Relaxed crystal structures

Ba3Pb2(BO3)3Br (C2221), relaxed in r2SCAN+rVV10:
{"group": "C222_1", "cell": {"a": 10.485, "b": 14.047, "c": 8.099}, "sites": [["Ba", "4a", 0.239, 0, 0], ["Ba", "4b", 0, 0.3492, 0.25], ["Ba", "4b", 0, 0.6482, 0.25], ["Pb", "8c", 0.1492, 0.1181, 0.4155], ["B", "4a", 0.6203, 0, 0], ["B", "8c", 0.211, 0.2186, 0.0418], ["O", "4a", 0.4892, 0, 0], ["O", "8c", 0.1358, 0.1626, 0.1426], ["O", "8c", 0.1636, 0.3049, 0.9885], ["O", "8c", 0.169, 0.3102, 0.4942], ["O", "8c", 0.184, 0.4952, 0.8492], ["Br", "4b", 0, 0.9089, 0.25]]}

Ba4La(BO3)3Te (C2221), relaxed in r2SCAN+rVV10:
{"group": "C222_1", "cell": {"a": 10.494, "b": 13.931, "c": 8.425}, "sites": [["Ba", "4a", 0.2274, 0, 0], ["Ba", "4b", 0, 0.3532, 0.25], ["La", "4b", 0, 0.6474, 0.25], ["Ba", "8c", 0.1436, 0.1215, 0.4169], ["B", "4a", 0.6002, 0, 0], ["B", "8c", 0.1867, 0.2179, 0.0329], ["O", "4a", 0.4686, 0, 0], ["O", "8c", 0.1093, 0.1676, 0.1327], ["O", "8c", 0.1347, 0.2984, 0.9578], ["O", "8c", 0.1853, 0.3076, 0.5146], ["O", "8c", 0.1592, 0.4955, 0.853], ["Te", "4b", 0, 0.9066, 0.25]]}

Ba4La(BO3)3Te (C2221), relaxed in r2SCAN+rVV10:
{"group": "C222_1", "cell": {"a": 10.265, "b": 14.175, "c": 8.549}, "sites": [["La", "4a", 0.233, 0, 0], ["Ba", "4b", 0, 0.3622, 0.25], ["Ba", "4b", 0, 0.6525, 0.25], ["Ba", "8c", 0.145, 0.1291, 0.4229], ["B", "4a", 0.6015, 0, 0], ["B", "8c", 0.188, 0.2029, 0.0277], ["O", "4a", 0.4652, 0, 0], ["O", "8c", 0.1275, 0.1372, 0.1238], ["O", "8c", 0.1319, 0.2886, 0.9987], ["O", "8c", 0.1904, 0.3231, 0.4697], ["O", "8c", 0.1642, 0.4944, 0.8574], ["Te", "4b", 0, 0.9195, 0.25]]}

KBa2La2(BO3)3Te (C2221), relaxed in r2SCAN+rVV10:
{"group": "C222_1", "cell": {"a": 10.146, "b": 14.225, "c": 8.278}, "sites": [["K", "4a", 0.2405, 0, 0], ["Ba", "4b", 0, 0.3669, 0.25], ["Ba", "4b", 0, 0.6436, 0.25], ["La", "8c", 0.1374, 0.1274, 0.4179], ["B", "4a", 0.6274, 0, 0], ["B", "8c", 0.2008, 0.2232, 0.0444], ["O", "4a", 0.4927, 0, 0], ["O", "8c", 0.1208, 0.17, 0.1454], ["O", "8c", 0.1537, 0.3094, 0.994], ["O", "8c", 0.1717, 0.2995, 0.502], ["O", "8c", 0.196, 0.4898, 0.8561], ["Te", "4b", 0, 0.9181, 0.25]]}

Ba3Sr2(BO3)3Br (C2221), relaxed in r2SCAN+rVV10:
{"group": "C222_1", "cell": {"a": 10.237, "b": 14.366, "c": 7.94}, "sites": [["Ba", "4a", 0.2412, 0, 0], ["Ba", "4b", 0, 0.3579, 0.25], ["Ba", "4b", 0, 0.6413, 0.25], ["Sr", "8c", 0.1361, 0.1299, 0.4251], ["B", "4a", 0.6339, 0, 0], ["B", "8c", 0.1964, 0.2149, 0.0365], ["O", "4a", 0.4977, 0, 0], ["O", "8c", 0.1156, 0.1554, 0.1256], ["O", "8c", 0.1517, 0.3014, 0.9906], ["O", "8c", 0.176, 0.3101, 0.4956], ["O", "8c", 0.199, 0.4966, 0.8476], ["Br", "4b", 0, 0.9278, 0.25]]}

Ba3Sn2(BO3)3Br (C2221), relaxed in r2SCAN+rVV10:
{"group": "C222_1", "cell": {"a": 10.225, "b": 14.053, "c": 8.221}, "sites": [["Ba", "4a", 0.226, 0, 0], ["Ba", "4b", 0, 0.3461, 0.25], ["Ba", "4b", 0, 0.647, 0.25], ["Sn", "8c", 0.1508, 0.1113, 0.4048], ["B", "4a", 0.6204, 0, 0], ["B", "8c", 0.2281, 0.2226, 0.0527], ["O", "4a", 0.4876, 0, 0], ["O", "8c", 0.1549, 0.1771, 0.171], ["O", "8c", 0.1859, 0.3107, 0.9974], ["O", "8c", 0.1626, 0.3194, 0.4925], ["O", "8c", 0.1872, 0.488, 0.8523], ["Br", "4b", 0, 0.8792, 0.25]]}

Li3Ba3LaSm2O9 (C2221), relaxed in r2SCAN+rVV10:
{"group": "C222_1", "cell": {"a": 10.744, "b": 11.516, "c": 9.043}, "sites": [["Sm", "4a", 0.9982, 0, 0], ["La", "4a", 0.3333, 0, 0], ["Sm", "4a", 0.6687, 0, 0], ["Ba", "4b", 0, 0.7448, 0.25], ["Ba", "8c", 0.3339, 0.7433, 0.253], ["Li", "4b", 0, 0.4693, 0.25], ["Li", "8c", 0.3359, 0.4686, 0.2493], ["O", "4b", 0, 0.0601, 0.25], ["O", "8c", 0.3323, 0.062, 0.2539], ["O", "8c", 0.0052, 0.3777, 0.0771], ["O", "8c", 0.3338, 0.3783, 0.0748], ["O", "8c", 0.6612, 0.3775, 0.0761]]}

Li3Ba3Lu2ScO9 (C2221), relaxed in r2SCAN+rVV10:
{"group": "C222_1", "cell": {"a": 10.182, "b": 11.446, "c": 8.376}, "sites": [["Lu", "4a", 0.0017, 0, 0], ["Sc", "4a", 0.3335, 0, 0], ["Lu", "4a", 0.6648, 0, 0], ["Ba", "4b", 0, 0.7366, 0.25], ["Ba", "8c", 0.3327, 0.7394, 0.2465], ["Li", "4b", 0, 0.4659, 0.25], ["Li", "8c", 0.3309, 0.4667, 0.252], ["O", "4b", 0, 0.0529, 0.25], ["O", "8c", 0.3343, 0.0501, 0.2449], ["O", "8c", 0.9951, 0.3818, 0.0572], ["O", "8c", 0.3327, 0.3797, 0.0608], ["O", "8c", 0.6725, 0.3821, 0.0576]]}

NaLi2Ba3Lu2YO9 (C2221), relaxed in r2SCAN+rVV10:
{"group": "C222_1", "cell": {"a": 10.516, "b": 11.564, "c": 8.556}, "sites": [["Lu", "4a", 0.9989, 0, 0], ["Y", "4a", 0.3264, 0, 0], ["Lu", "4a", 0.6759, 0, 0], ["Ba", "4b", 0, 0.7431, 0.25], ["Ba", "8c", 0.3345, 0.7373, 0.2559], ["Na", "4b", 0, 0.4808, 0.25], ["Li", "8c", 0.3394, 0.4661, 0.25], ["O", "4b", 0, 0.0533, 0.25], ["O", "8c", 0.3127, 0.0569, 0.252], ["O", "8c", 0.0041, 0.3779, 0.0386], ["O", "8c", 0.3361, 0.3812, 0.0634], ["O", "8c", 0.6617, 0.3805, 0.0629]]}

Li3Ba3CaLuHfO9 (C2221), relaxed in r2SCAN:
{"group": "C222_1", "cell": {"a": 10.33, "b": 11.532, "c": 8.47}, "sites": [["Lu", "4a", 0.0015, 0, 0], ["Ca", "4a", 0.333, 0, 0], ["Hf", "4a", 0.6661, 0, 0], ["Ba", "4b", 0, 0.7387, 0.25], ["Ba", "8c", 0.3326, 0.7386, 0.254], ["Li", "4b", 0, 0.4681, 0.25], ["Li", "8c", 0.3322, 0.467, 0.2514], ["O", "4b", 0, 0.0543, 0.25], ["O", "8c", 0.3331, 0.0533, 0.2632], ["O", "8c", 0.019, 0.3827, 0.0613], ["O", "8c", 0.3238, 0.3848, 0.0589], ["O", "8c", 0.6562, 0.3768, 0.0643]]}

Li3Ba3Lu2BiO9 (C2221), relaxed in r2SCAN:
{"group": "C222_1", "cell": {"a": 10.487, "b": 11.572, "c": 8.671}, "sites": [["Lu", "4a", 0.9968, 0, 0], ["Bi", "4a", 0.3332, 0, 0], ["Lu", "4a", 0.67, 0, 0], ["Ba", "4b", 0, 0.7426, 0.25], ["Ba", "8c", 0.334, 0.7403, 0.2523], ["Li", "4b", 0, 0.4692, 0.25], ["Li", "8c", 0.3362, 0.4682, 0.2501], ["O", "4b", 0, 0.0545, 0.25], ["O", "8c", 0.3322, 0.059, 0.2587], ["O", "8c", 0.0112, 0.3778, 0.0691], ["O", "8c", 0.3342, 0.3826, 0.0652], ["O", "8c", 0.6559, 0.3778, 0.0663]]}

Li3Ba3Sm2ScO9 (C2221), relaxed in r2SCAN+rVV10:
{"group": "C222_1", "cell": {"a": 10.443, "b": 11.507, "c": 8.646}, "sites": [["Sm", "4a", 0.0041, 0, 0], ["Sc", "4a", 0.334, 0, 0], ["Sm", "4a", 0.6629, 0, 0], ["Ba", "4b", 0, 0.7365, 0.25], ["Ba", "8c", 0.332, 0.7426, 0.2402], ["Li", "4b", 0, 0.4665, 0.25], ["Li", "8c", 0.3271, 0.4685, 0.2539], ["O", "4b", 0, 0.0619, 0.25], ["O", "8c", 0.3358, 0.0537, 0.2398], ["O", "8c", 0.9887, 0.3812, 0.0625], ["O", "8c", 0.3326, 0.3769, 0.0714], ["O", "8c", 0.6802, 0.3822, 0.0632]]}

KLi3Ba2Y2ZrO9 (C2221), relaxed in r2SCAN:
{"group": "C222_1", "cell": {"a": 10.287, "b": 11.599, "c": 8.594}, "sites": [["Y", "4a", -0.0011, 0, 0], ["Zr", "4a", 0.334, 0, 0], ["Y", "4a", 0.6649, 0, 0], ["K", "4b", 0, 0.7363, 0.25], ["Ba", "8c", 0.3257, 0.7379, 0.246], ["Li", "4b", 0, 0.4713, 0.25], ["Li", "8c", 0.3338, 0.462, 0.2513], ["O", "4b", 0, 0.0538, 0.25], ["O", "8c", 0.331, 0.0487, 0.241], ["O", "8c", 0.9882, 0.387, 0.0653], ["O", "8c", 0.3292, 0.3811, 0.061], ["O", "8c", 0.6803, 0.385, 0.0555]]}

Li3RaBa2Y2BiO9 (C2221), relaxed in r2SCAN:
{"group": "C222_1", "cell": {"a": 10.635, "b": 11.691, "c": 8.806}, "sites": [["Y", "4a", 0.9973, 0, 0], ["Bi", "4a", 0.3299, 0, 0], ["Y", "4a", 0.6687, 0, 0], ["Ra", "4b", 0, 0.7407, 0.25], ["Ba", "8c", 0.335, 0.7416, 0.2485], ["Li", "4b", 0, 0.4657, 0.25], ["Li", "8c", 0.3346, 0.469, 0.2494], ["O", "4b", 0, 0.0562, 0.25], ["O", "8c", 0.3294, 0.0576, 0.2563], ["O", "8c", 0.0124, 0.3751, 0.0726], ["O", "8c", 0.3352, 0.3827, 0.067], ["O", "8c", 0.6631, 0.3804, 0.0677]]}

Li3Ba3YSc2O9 (C2221), relaxed in r2SCAN+rVV10:
{"group": "C222_1", "cell": {"a": 10.144, "b": 11.429, "c": 8.32}, "sites": [["Sc", "4a", 0.9975, 0, 0], ["Y", "4a", 0.3331, 0, 0], ["Sc", "4a", 0.6697, 0, 0], ["Ba", "4b", 0, 0.7408, 0.25], ["Ba", "8c", 0.3344, 0.7369, 0.2539], ["Li", "4b", 0, 0.4673, 0.25], ["Li", "8c", 0.3368, 0.4664, 0.2475], ["O", "4b", 0, 0.0487, 0.25], ["O", "8c", 0.3319, 0.051, 0.2578], ["O", "8c", 0.008, 0.3809, 0.0589], ["O", "8c", 0.3348, 0.3837, 0.0546], ["O", "8c", 0.6576, 0.381, 0.0579]]}

Li3Ba3Sm2ScO9 (C2/c), relaxed in r2SCAN+rVV10:
{"group": "C2/c", "cell": {"a": 10.443, "b": 11.502, "c": 11.087, "beta": 128.76}, "sites": [["Sc", "4a", 0, 0, 0], ["Sm", "8f", 0.3284, 0.0018, -0.002], ["Ba", "4e", 0, 0.2361, 0.25], ["Ba", "8f", 0.1605, 0.7428, 0.2392], ["Li", "4e", 0, 0.9677, 0.25], ["Li", "8f", 0.1741, 0.4677, 0.2553], ["O", "4e", 0, 0.561, 0.25], ["O", "8f", 0.1589, 0.0534, 0.2385], ["O", "8f", 0.0461, 0.3767, 0.0722], ["O", "8f", 0.3895, 0.3821, 0.0651], ["O", "8f", 0.6956, 0.3812, 0.0598]]}

Li3Ba3Sm2ScO9 (Pnma), relaxed in r2SCAN+rVV10:
{"group": "Pnma", "cell": {"a": 9.527, "b": 10.637, "c": 9.581}, "sites": [["Ba", "4c", 0.1746, 0.25, 0.4898], ["Ba", "8d", 0.1784, 0.585, 0.4823], ["Sc", "4c", 0.4902, 0.25, 0.6756], ["Sm", "8d", 0.511, 0.581, 0.6694], ["Li", "4c", 0.244, 0.25, 0.2034], ["Li", "8d", 0.2444, 0.5867, 0.2056], ["O", "4c", 0.1131, 0.25, 0.0397], ["O", "8d", 0.1119, 0.5886, 0.0537], ["O", "4c", 0.4466, 0.25, 0.1719], ["O", "8d", 0.4444, 0.5974, 0.1884], ["O", "4c", 0.3043, 0.25, 0.7766], ["O", "8d", 0.2786, 0.5825, 0.7786]]}
